Relaxed point defects in Nb2C (P-3m1)

Each is one defect in a periodic cell, named by the atoms that it adds and removes. Nearby atoms may have rearranged, and its site needn't be the most stable one. Unless it was free, the lattice is the bulk crystal's, which may come from another functional.

Se in place of one Nb atom (C18Nb35Se), relaxed in r2SCAN:
54
Lattice="-9.3998 0 0 4.6999 -8.1405 0 0 0 9.9658" pbc="T T T"
Nb -1.598 -6.307 1.196
Nb 1.598 -6.307 1.196
Nb -6.272 -3.658 1.196
Nb -3.128 -3.658 1.196
Nb -7.87 -0.889 1.196
Nb -4.7 -0.904 1.224
Nb -1.53 -0.889 1.196
Nb 0 -3.618 1.261
Se -4.7 -6.331 1.958
Nb 0 -7.231 3.717
Nb -1.567 -4.523 3.726
Nb 1.567 -4.523 3.726
Nb -6.271 -1.811 3.717
Nb -3.129 -1.811 3.717
Nb 0 -1.808 3.726
Nb -3.11 -7.249 3.813
Nb 3.11 -7.249 3.813
Nb -4.7 -4.496 3.813
C -3.132 -5.426 5.01
C 0 -5.432 4.969
C 3.132 -5.426 5.01
C -7.829 -2.711 4.969
C -4.7 -2.686 4.989
C -1.571 -2.711 4.969
C -6.242 -0.014 4.989
C -3.157 -0.014 4.989
C 0 -0.001 5.01
Nb -4.7 -6.331 6.249
Nb -1.557 -6.329 6.23
Nb 1.557 -6.329 6.23
Nb -6.273 -3.611 6.23
Nb -3.127 -3.611 6.23
Nb 0 -3.618 6.188
Nb -7.83 -0.913 6.23
Nb -4.7 -0.904 6.212
Nb -1.569 -0.913 6.23
Nb -3.166 -7.217 8.72
Nb 0 -7.244 8.717
Nb 3.166 -7.217 8.72
Nb -4.7 -4.56 8.72
Nb -1.531 -4.502 8.673
Nb 1.531 -4.502 8.673
Nb -6.259 -1.805 8.717
Nb -3.14 -1.805 8.717
Nb 0 -1.85 8.673
C -3.05 -5.379 9.848
C 3.05 -5.379 9.848
C 0 -0.096 9.848
C -1.577 -8.134 9.957
C 1.577 -8.134 9.957
C 0 -5.432 9.955
C -7.829 -2.711 9.955
C -4.7 -2.725 9.957
C -1.571 -2.711 9.955

Se in place of one C atom (C17Nb36Se), relaxed in r2SCAN:
54
Lattice="-9.3998 0 0 4.6999 -8.1405 0 0 0 9.9658" pbc="T T T"
C -3.125 -5.413 0
C 3.125 -5.413 0
C -4.7 -2.713 0.003
C -1.575 -2.728 0
C 1.575 -2.728 0
C -6.25 0 0
C -3.15 0 0
Se 0 0 0
Nb -1.56 -6.328 1.245
Nb 1.56 -6.328 1.245
Nb -6.264 -3.617 1.248
Nb -3.135 -3.617 1.248
Nb 0 -3.625 1.245
Nb -4.7 -0.907 1.248
Nb -4.7 -6.161 1.359
Nb -7.685 -0.99 1.359
Nb -1.714 -0.99 1.359
Nb -3.13 -7.234 3.746
Nb 0 -7.246 3.72
Nb 3.13 -7.234 3.746
Nb -1.575 -4.518 3.72
Nb 1.575 -4.518 3.72
Nb 0 -1.813 3.746
Nb -4.7 -4.51 3.76
Nb -6.256 -1.815 3.76
Nb -3.144 -1.815 3.76
C -3.13 -5.421 4.983
C 0 -5.427 4.953
C 3.13 -5.421 4.983
C -4.7 -2.713 5.013
C -1.57 -2.719 4.983
C 1.57 -2.719 4.983
C -6.26 0 4.983
C -3.14 0 4.983
C 0 0 4.983
Nb -4.7 -6.328 6.219
Nb -1.556 -6.325 6.205
Nb 1.556 -6.325 6.205
Nb -6.275 -3.623 6.246
Nb -3.125 -3.623 6.246
Nb 0 -3.63 6.205
Nb -7.83 -0.906 6.219
Nb -4.7 -0.895 6.246
Nb -1.57 -0.906 6.219
Nb -2.985 -7.151 8.607
Nb 2.985 -7.151 8.607
Nb 0 -1.98 8.607
Nb 0 -7.234 8.718
Nb -4.7 -4.515 8.721
Nb -1.565 -4.524 8.718
Nb 1.565 -4.524 8.718
Nb -6.26 -1.813 8.721
Nb -3.14 -1.813 8.721
C 0 -5.427 9.963
